Relaxed structures: IrO2 on InAlAs2(110)

The contact is strained to fit the semiconductor's face, in one or more orientations, and the learned potential PET-MAD chose the terminations. DFT then relaxed each cell, with the semiconductor's middle held.

A periodic cell with two interfaces (Al30As52In24Ir32O82), relaxed in r2SCAN:
220
Lattice="4.1556 5.9013 0 -12.4669 5.9013 0 -4.3651 2.0828 38.3757" pbc="T T T"
As -2.078 1.348 1.039
Al -12.467 5.901 1.039
Al -8.311 5.901 1.039
Al -4.156 5.901 1.039
Al 0 5.901 1.039
As -10.389 7.249 1.039
As -6.233 7.249 1.039
As -2.078 7.249 1.039
In -2.078 2.951 3.117
As -8.311 4.554 3.117
As -4.156 4.554 3.117
As 0 4.554 3.117
In -10.389 8.852 3.117
In -6.233 8.852 3.117
In -2.078 8.852 3.117
As -8.311 10.455 3.117
As -2.078 1.348 5.194
Al -8.311 5.901 5.194
Al -4.156 5.901 5.194
Al 0 5.901 5.194
As -10.389 7.249 5.194
As -6.233 7.249 5.194
As -2.078 7.249 5.194
Al -8.311 11.803 5.194
In -2.124 2.969 7.23
As -8.293 4.559 7.235
As -8.286 10.418 7.232
In -6.208 2.97 7.268
As -0.015 4.523 7.281
In -10.389 8.849 7.253
In -6.191 8.841 7.306
As -4.157 4.631 7.364
As -2.076 1.22 9.203
Al -8.278 5.872 9.331
As -10.367 7.224 9.32
Al -8.25 11.74 9.29
Al -0.033 5.853 9.367
As -6.273 7.264 9.424
As -2.001 7.286 9.388
Al -4.118 6.005 9.493
As -8.522 4.173 10.971
In -10.338 9.071 11.112
In -2.089 2.897 11.154
In -6.148 3.288 11.194
As -8.124 10.425 11.375
As -0.064 4.562 11.555
As -3.979 4.703 11.612
As -6.62 8.443 11.658
O -7.756 7.378 12.577
As -1.682 1.093 13.02
In -4.937 10.029 13.551
As -10.032 8.47 13.916
As -2.104 8.501 13.947
Al -0.574 3.839 13.966
Al -3.918 5.698 13.985
Al -8.172 11.305 13.957
Al -7.021 6.868 14.094
O -4.476 2.239 14.291
O -10.598 5.314 14.259
O -5.272 6.706 14.252
O -2.528 6.799 14.275
O -1.516 2.448 14.398
Al 0.48 6.601 14.418
O -8.851 9.716 14.412
O -7.697 5.355 14.488
O -11.394 9.438 14.496
O -0.621 5.256 15.025
O -3.402 4.705 15.318
O -5.982 3.605 15.42
O -12.316 6.424 15.43
O -9.667 7.653 15.432
O -6.979 8.056 15.387
O -4.422 9.104 15.429
O 1.659 6.262 15.633
Ir -2.153 6.088 16.233
Ir -4.246 3.129 16.257
Ir -7.411 4.582 16.316
Ir -10.546 6.01 16.252
Ir -13.619 7.545 16.33
Ir -5.268 7.526 16.264
Ir -8.391 9.007 16.343
Ir -11.485 10.431 16.36
O -2.506 2.771 17.099
O -8.791 5.648 17.115
O -6.087 5.889 17.093
O -3.553 7.063 17.142
O -0.85 7.384 17.064
O -12.245 8.767 17.081
O -7.093 10.286 17.103
O -9.804 10.008 17.215
O -4.26 4.052 18.016
O -1.752 5.315 18.038
O -5.298 8.414 18.046
O -6.993 3.81 18.107
O 0.92 5.477 18.087
O -13.233 6.784 18.118
O -10.524 6.913 18.06
O -7.993 8.232 18.112
Ir -2.524 3.663 18.846
Ir -5.653 5.102 18.872
Ir -8.767 6.563 18.878
Ir -0.446 6.612 18.856
Ir -11.869 8.045 18.88
Ir -3.557 8.036 18.884
Ir -6.659 9.525 18.895
Ir -9.79 11.001 18.91
O -3.273 2.008 19.643
O -0.77 3.27 19.666
O -9.488 4.911 19.686
O -7.012 6.186 19.711
O -4.315 6.387 19.671
O -1.811 7.678 19.706
O -10.525 9.332 19.674
O -8.024 10.629 19.714
O -2.536 4.567 20.621
O -9.783 11.945 20.645
O -5.236 4.34 20.68
O -0.034 5.847 20.651
O -11.467 7.316 20.691
O -8.757 7.483 20.655
O -6.248 8.778 20.692
O -3.57 8.962 20.659
Ir -0.784 4.185 21.425
Ir 1.302 7.144 21.429
Ir -3.912 5.63 21.476
Ir -6.997 7.115 21.475
Ir -10.125 8.59 21.463
Ir -1.826 8.588 21.486
Ir -4.909 10.076 21.497
Ir -8.024 11.554 21.48
O -13.989 8.419 22.196
O -11.496 9.718 22.247
O -8.758 9.861 22.214
O -4.221 2.329 22.286
O -10.42 5.306 22.306
O -7.72 5.457 22.285
O -5.252 6.744 22.31
O -2.579 6.909 22.269
O -0.795 5.117 23.168
O -12.184 6.56 23.231
O -7 8.053 23.209
O -10.724 12.24 23.176
O -5.998 3.587 23.263
O -3.525 4.872 23.289
O -9.752 7.882 23.292
O -4.499 9.328 23.296
Ir -13.612 7.6 23.989
Ir -8.38 9.126 24.005
Ir -11.517 10.659 23.989
Ir -4.272 3.217 24.074
Ir -7.335 4.686 24.112
Ir -2.189 6.132 24.061
Ir -10.428 6.203 24.094
Ir -5.284 7.681 24.084
O -0.809 7.407 24.834
O -9.696 10.337 24.816
O -2.557 2.74 24.917
O -12.473 9.07 24.93
O -6.998 10.38 24.861
O -8.679 5.798 24.989
O -6.067 6.068 25.008
O -3.64 7.009 25.077
O -13.294 6.891 25.818
Al -1.514 3.635 25.961
O -7.221 3.927 25.96
O -1.796 5.359 26.037
Al -4.628 5.893 26.037
O -8.08 8.499 25.988
O -5.419 8.467 25.972
O -11.548 11.398 26.003
O -4.467 4.103 26.062
O -10.444 6.973 26.095
Al -11.919 7.843 26.206
Al -0.477 6.552 26.339
Al -8.697 6.889 26.366
As -6.627 9.564 26.397
As -10.378 10.01 26.447
As -5.954 3.198 26.858
O -9.389 10.531 27.722
As -12.858 9.091 28.181
As -4.327 6.516 28.694
As -8.396 6.458 28.83
As -0.226 6.799 28.919
In -6.312 4.786 28.99
In -10.707 5.228 29.002
In -2.211 5.053 29.202
As -12.773 6.908 29.298
In -10.675 11.142 29.318
Al -4.391 7.856 30.909
Al -8.464 7.888 30.97
As -6.449 9.316 30.967
Al -0.26 7.989 31.097
As -6.507 3.357 31.156
As -14.798 9.314 31.218
As -10.476 9.331 31.154
Al -12.617 8.154 31.311
In -10.599 5.033 33.181
In -6.443 5.033 33.181
In -2.287 5.033 33.181
As -12.676 6.636 33.181
As -8.521 6.636 33.181
As -4.365 6.636 33.181
In -10.599 10.935 33.181
As -12.676 12.538 33.181
Al -4.365 2.083 35.259
As -6.443 3.431 35.259
Al -12.676 7.984 35.259
Al -8.521 7.984 35.259
Al -4.365 7.984 35.259
As -14.754 9.332 35.259
As -10.599 9.332 35.259
As -6.443 9.332 35.259
In -10.599 5.033 37.337
In -6.443 5.033 37.337
In -2.287 5.033 37.337
As -12.676 6.636 37.337
As -8.521 6.636 37.337
As -4.365 6.636 37.337
In -10.599 10.935 37.337
As -12.676 12.538 37.337
